Relaxed crystal structures

KNiCl3 (P63cm), relaxed in r2SCAN+U+rVV10:
{"group": "P6_3cm", "cell": {"a": 11.662, "c": 5.934}, "sites": [["K", "6c", 0.3357, 0, 0.817], ["Ni", "2a", 0, 0, -0.0202], ["Ni", "4b", "1/3", "2/3", 0.1268], ["Cl", "6c", 0.1624, 0, 0.2271], ["Cl", "12d", 0.4965, 0.6683, 0.3787]]}

NiCl2 (Pnnm), relaxed in r2SCAN+U+rVV10:
{"group": "Pnnm", "cell": {"a": 5.522, "b": 5.825, "c": 3.533}, "sites": [["Ni", "2a", 0, 0, 0], ["Cl", "4g", 0.2714, 0.3329, 0]]}

NiMnCl4 (P21212), relaxed in r2SCAN+U+rVV10:
{"group": "P2_12_12", "cell": {"a": 5.654, "b": 5.962, "c": 7.279}, "sites": [["Ni", "2a", 0, 0, 0.1197], ["Mn", "2a", 0, 0, 0.6285], ["Cl", "4c", 0.2638, 0.33, 0.1163], ["Cl", "4c", 0.2727, 0.3379, 0.6362]]}

Ni2CrCl6 (Pnnm), relaxed in r2SCAN+U+rVV10:
{"group": "Pnnm", "cell": {"a": 5.639, "b": 6.025, "c": 10.524}, "sites": [["Cr", "2a", 0, 0, 0], ["Ni", "4e", 0, 0, 0.3352], ["Cl", "4g", 0.2763, 0.3456, 0], ["Cl", "8h", 0.2683, 0.3371, 0.3311]]}

Ni2GeCl6 (Pnnm), relaxed in r2SCAN+U+rVV10:
{"group": "Pnnm", "cell": {"a": 5.709, "b": 6.023, "c": 10.942}, "sites": [["Ge", "2a", 0, 0, 0], ["Ni", "4e", 0, 0, 0.3323], ["Cl", "4g", 0.2802, 0.3514, 0], ["Cl", "8h", 0.2551, 0.329, 0.3212]]}

Ni4CrCl10 (Pnnm), relaxed in r2SCAN+U+rVV10:
{"group": "Pnnm", "cell": {"a": 5.59, "b": 5.94, "c": 17.595}, "sites": [["Cr", "2a", 0, 0, 0], ["Ni", "4e", 0, 0, 0.2016], ["Ni", "4e", 0, 0, 0.4003], ["Cl", "4g", 0.2767, 0.3443, 0], ["Cl", "8h", 0.2704, 0.3348, 0.2], ["Cl", "8h", 0.269, 0.336, 0.3982]]}

Ni4CrCl10 (P-1), relaxed in r2SCAN+U+rVV10:
{"group": "P-1", "cell": {"a": 6.04, "b": 9.361, "c": 5.755, "alpha": 91.09, "beta": 89.45, "gamma": 109.89}, "sites": [["Cr", "1a", 0, 0, 0], ["Ni", "2i", 0.198, 0.4025, -0.0051], ["Ni", "2i", 0.3982, 0.7967, 0.0072], ["Cl", "2i", 0.2659, 0.2046, 0.2263], ["Cl", "2i", 0.4686, 0.6, 0.2314], ["Cl", "2i", 0.6634, 0.005, 0.2295], ["Cl", "2i", 0.8641, 0.3995, 0.2283], ["Cl", "2i", 0.0717, 0.7848, 0.2478]]}

Ni4CrCl10 (C2/m), relaxed in r2SCAN+U+rVV10:
{"group": "C2/m", "cell": {"a": 30.298, "b": 3.481, "c": 5.728, "beta": 91.51}, "sites": [["Cr", "2c", 0, 0, 0.5], ["Ni", "4i", 0.6016, 0, -0.0051], ["Ni", "4i", 0.2005, 0, -0.0019], ["Cl", "4i", 0.0702, 0, 0.2159], ["Cl", "4i", 0.6685, 0, 0.2277], ["Cl", "4i", 0.2674, 0, 0.2326], ["Cl", "4i", 0.8668, 0, 0.237], ["Cl", "4i", 0.4673, 0, 0.2657]]}
